Relaxed crystal structures

Bi12AuGa11O48 (C2/m), relaxed in HSE06:
{"group": "C2/m", "cell": {"a": 13.121, "b": 13.365, "c": 9.671, "beta": 89.46}, "sites": [["Au", "2a", 0, 0, 0], ["Ga", "2b", 0, 0.5, 0], ["Ga", "4i", 1.0026, 0, 0.3397], ["Ga", "4i", 0.5008, 0, 0.3347], ["Ga", "4e", 0.25, 0.25, 0], ["Ga", "8j", 0.2505, 0.2499, 0.3341], ["Bi", "4i", 0.2536, 0, 0.1697], ["Bi", "4i", 0.2507, 0, 0.5017], ["Bi", "4i", 0.2514, 0, 0.835], ["Bi", "8j", 0.0003, 0.2521, 0.169], ["Bi", "4h", 0, 0.2503, 0.5], ["O", "4i", 0.0981, 0, 0.1839], ["O", "4i", 0.0932, 0, 0.502], ["O", "4i", 0.0905, 0, 0.8294], ["O", "4i", 0.4092, 0, 0.1661], ["O", "4i", 0.4074, 0, 0.5013], ["O", "4i", 0.4077, 0, 0.8346], ["O", "8j", 0.157, 0.2511, 0.1666], ["O", "8j", 0.1568, 0.2501, 0.4991], ["O", "8j", 0.1566, 0.2512, 0.8336], ["O", "4g", 0, 0.1492, 0], ["O", "8j", -0.0007, 0.1495, 0.3338], ["O", "4g", 0, 0.3508, 0], ["O", "8j", 0, 0.3527, 0.3344], ["O", "8j", 0.2474, 0.1012, 0.0015], ["O", "8j", 0.253, 0.1021, 0.3359], ["O", "8j", 0.2487, 0.1015, 0.6684]]}

AgBi12Ga11O48 (Cmmm), relaxed in HSE06:
{"group": "Cmmm", "cell": {"a": 13.086, "b": 13.429, "c": 9.612}, "sites": [["Ag", "2a", 0, 0, 0], ["Bi", "4h", 0.2505, 0, 0.5], ["Bi", "4j", 0, 0.2497, 0.5], ["Bi", "8n", 0, 0.2531, 0.1678], ["Bi", "8o", 0.2515, 0, 0.1676], ["Ga", "2b", 0.5, 0, 0], ["Ga", "4e", 0.25, 0.25, 0], ["Ga", "4k", 0, 0, 0.3378], ["Ga", "4l", 0, 0.5, 0.3348], ["Ga", "8m", 0.25, 0.25, 0.3338], ["O", "4h", 0.0932, 0, 0.5], ["O", "4h", 0.4072, 0, 0.5], ["O", "4i", 0, 0.1551, 0], ["O", "4i", 0, 0.3538, 0], ["O", "8n", 0, 0.1503, 0.3332], ["O", "8n", 0, 0.3526, 0.3347], ["O", "8o", 0.0956, 0, 0.1797], ["O", "8o", 0.4075, 0, 0.1669], ["O", "8p", 0.2477, 0.1007, 0], ["O", "8q", 0.157, 0.2497, 0.5], ["O", "16r", 0.1571, 0.2515, 0.1668], ["O", "16r", 0.2484, 0.3984, 0.3342]]}

AgBi12Ga11O48 (C2/m), no spin, relaxed in HSE06:
{"group": "C2/m", "cell": {"a": 13.091, "b": 13.397, "c": 9.635, "beta": 88.92}, "sites": [["Ag", "2a", 0, 0, 0], ["Ga", "2b", 0, 0.5, 0], ["Ga", "4i", 0.0052, 0, 0.3394], ["Ga", "4i", 0.5011, 0, 0.3346], ["Ga", "4e", 0.25, 0.25, 0], ["Ga", "8j", 0.251, 0.2495, 0.334], ["Bi", "4i", 0.2535, 0, 0.1724], ["Bi", "4i", 0.2507, 0, 0.5033], ["Bi", "4i", 0.2499, 0, 0.837], ["Bi", "8j", 0.0005, 0.2521, 0.168], ["Bi", "4h", 0, 0.2504, 0.5], ["O", "4i", 0.1027, 0, 0.1923], ["O", "4i", 0.0935, 0, 0.5044], ["O", "4i", 0.0892, 0, 0.8306], ["O", "4i", 0.4088, 0, 0.167], ["O", "4i", 0.4074, 0, 0.5027], ["O", "4i", 0.4065, 0, 0.8342], ["O", "8j", 0.1575, 0.2507, 0.1669], ["O", "8j", 0.1569, 0.2494, 0.4982], ["O", "8j", 0.1566, 0.2513, 0.8335], ["O", "4g", 0, 0.1525, 0], ["O", "8j", -0.0013, 0.1502, 0.3338], ["O", "4g", 0, 0.3525, 0], ["O", "8j", 0.0001, 0.3525, 0.3341], ["O", "8j", 0.2479, 0.1008, 0.0024], ["O", "8j", 0.2569, 0.1023, 0.3389], ["O", "8j", 0.2482, 0.1011, 0.6702]]}

Bi12MnGa11O48 (Cmmm), relaxed in HSE06:
{"group": "Cmmm", "cell": {"a": 13.091, "b": 13.346, "c": 9.611}, "sites": [["Bi", "4g", 0.25, 0, 0], ["Bi", "4i", 0, 0.2502, 0], ["Bi", "8n", 0, 0.2507, 0.3328], ["Bi", "8o", 0.2492, 0, 0.3341], ["Mn", "2c", 0.5, 0, 0.5], ["Ga", "2d", 0, 0, 0.5], ["Ga", "4f", 0.25, 0.25, 0.5], ["Ga", "4k", 0, 0, 0.1669], ["Ga", "4l", 0, 0.5, 0.1656], ["Ga", "8m", 0.25, 0.25, 0.1668], ["O", "4g", 0.0928, 0, 0], ["O", "4g", 0.4073, 0, 0], ["O", "4j", 0, 0.1503, 0.5], ["O", "4j", 0, 0.3559, 0.5], ["O", "8n", 0, 0.1489, 0.1668], ["O", "8n", 0, 0.3529, 0.167], ["O", "8o", 0.0922, 0, 0.3337], ["O", "8o", 0.4098, 0, 0.341], ["O", "8p", 0.1569, 0.2493, 0], ["O", "8q", 0.2496, 0.1021, 0.5], ["O", "16r", 0.1567, 0.2501, 0.3336], ["O", "16r", 0.2478, 0.3984, 0.1675]]}

Bi12NiGa11O48 (Cmmm), relaxed in HSE06:
{"group": "Cmmm", "cell": {"a": 13.049, "b": 13.366, "c": 9.587}, "sites": [["Bi", "4g", 0.2498, 0, 0], ["Bi", "4i", 0, 0.2492, 0], ["Bi", "8n", 0, 0.2509, 0.3332], ["Bi", "8o", 0.2503, 0, 0.3334], ["Ni", "2c", 0.5, 0, 0.5], ["Ga", "2d", 0, 0, 0.5], ["Ga", "4f", 0.25, 0.25, 0.5], ["Ga", "4k", 0, 0, 0.1672], ["Ga", "4l", 0, 0.5, 0.1659], ["Ga", "8m", 0.25, 0.25, 0.1665], ["O", "4g", 0.0928, 0, 0], ["O", "4g", 0.4068, 0, 0], ["O", "4j", 0, 0.1495, 0.5], ["O", "4j", 0, 0.3537, 0.5], ["O", "8n", 0, 0.1484, 0.1673], ["O", "8n", 0, 0.3513, 0.1659], ["O", "8o", 0.0931, 0, 0.3338], ["O", "8o", 0.4074, 0, 0.3318], ["O", "8p", 0.157, 0.2497, 0], ["O", "8q", 0.2499, 0.3985, 0.5], ["O", "16r", 0.157, 0.2505, 0.3335], ["O", "16r", 0.2498, 0.1016, 0.1666]]}

Bi12Ga11BO48 (Cmmm), relaxed in HSE06:
{"group": "Cmmm", "cell": {"a": 13.004, "b": 13.1, "c": 9.713}, "sites": [["Bi", "4g", 0.2518, 0, 0], ["Bi", "4i", 0, 0.2584, 0], ["Bi", "8n", 0, 0.2365, 0.3321], ["Bi", "8o", 0.2488, 0, 0.3332], ["Ga", "2c", 0.5, 0, 0.5], ["Ga", "4f", 0.25, 0.25, 0.5], ["Ga", "4k", 0, 0, 0.1631], ["Ga", "4l", 0, 0.5, 0.1716], ["Ga", "8m", 0.25, 0.25, 0.1648], ["B", "2d", 0, 0, 0.5], ["O", "4g", 0.0953, 0, 0], ["O", "4g", 0.4091, 0, 0], ["O", "4j", 0, 0.1082, 0.5], ["O", "4j", 0, 0.3351, 0.5], ["O", "8n", 0, 0.1478, 0.1586], ["O", "8n", 0, 0.3503, 0.1744], ["O", "8o", 0.0947, 0, 0.3222], ["O", "8o", 0.4073, 0, 0.3388], ["O", "8p", 0.1565, 0.2494, 0], ["O", "8q", 0.2476, 0.3978, 0.5], ["O", "16r", 0.1564, 0.2426, 0.3347], ["O", "16r", 0.2435, 0.3973, 0.1662]]}

Bi12Ga11BO48 (Cmm2), no spin, relaxed in HSE06:
{"group": "Cmm2", "cell": {"a": 13.019, "b": 13.093, "c": 9.716}, "sites": [["B", "2a", 0, 0, 0.5834], ["Bi", "4d", 0.2526, 0, -0.001], ["Bi", "4e", 0, 0.2599, 0.0008], ["Bi", "4e", 0, 0.2333, 0.3361], ["Bi", "4e", 0, 0.2359, 0.6673], ["Bi", "4d", 0.2484, 0, 0.33], ["Bi", "4d", 0.2503, 0, 0.6636], ["Ga", "2b", 0, 0.5, 0.4992], ["Ga", "4c", 0.25, 0.25, 0.5018], ["Ga", "2a", 0, 0, 0.1676], ["Ga", "2a", 0, 0, 0.8538], ["Ga", "2b", 0, 0.5, 0.1721], ["Ga", "2b", 0, 0.5, 0.8265], ["Ga", "4c", 0.25, 0.25, 0.1629], ["Ga", "4c", 0.25, 0.25, 0.8322], ["O", "4d", 0.0964, 0, 0.0039], ["O", "4d", 0.4091, 0, -0.0027], ["O", "4e", 0, 0.1124, 0.5172], ["O", "4e", 0, 0.3366, 0.4998], ["O", "4e", 0, 0.1487, 0.159], ["O", "4e", 0, 0.1479, 0.844], ["O", "4e", 0, 0.3504, 0.1762], ["O", "4e", 0, 0.3508, 0.8255], ["O", "4d", 0.0979, 0, 0.3152], ["O", "4d", 0.0871, 0, 0.6796], ["O", "4d", 0.4063, 0, 0.3389], ["O", "4d", 0.4077, 0, 0.6606], ["O", "8f", 0.1568, 0.2508, -0.0026], ["O", "8f", 0.2507, 0.3985, 0.5006], ["O", "8f", 0.1567, 0.2422, 0.3357], ["O", "8f", 0.1567, 0.2459, 0.6666], ["O", "8f", 0.2409, 0.3966, 0.1632], ["O", "8f", 0.2498, 0.3992, 0.8297]]}

Bi12ZnGa11O48 (Cmmm), relaxed in HSE06:
{"group": "Cmmm", "cell": {"a": 13.077, "b": 13.444, "c": 9.566}, "sites": [["Bi", "4g", 0.2498, 0, 0], ["Bi", "4i", 0, 0.25, 0], ["Bi", "8n", 0, 0.2484, 0.3338], ["Bi", "8o", 0.2494, 0, 0.3332], ["Zn", "2c", 0.5, 0, 0.5], ["Ga", "2d", 0, 0, 0.5], ["Ga", "4f", 0.25, 0.25, 0.5], ["Ga", "4k", 0, 0, 0.1662], ["Ga", "4l", 0, 0.5, 0.1643], ["Ga", "8m", 0.25, 0.25, 0.167], ["O", "4g", 0.0931, 0, 0], ["O", "4g", 0.407, 0, 0], ["O", "4j", 0, 0.1458, 0.5], ["O", "4j", 0, 0.3462, 0.5], ["O", "8n", 0, 0.148, 0.1662], ["O", "8n", 0, 0.3505, 0.1667], ["O", "8o", 0.0931, 0, 0.3326], ["O", "8o", 0.407, 0, 0.3284], ["O", "8p", 0.1572, 0.2492, 0], ["O", "8q", 0.2484, 0.3991, 0.5], ["O", "16r", 0.1573, 0.2484, 0.3331], ["O", "16r", 0.2493, 0.3988, 0.1665]]}
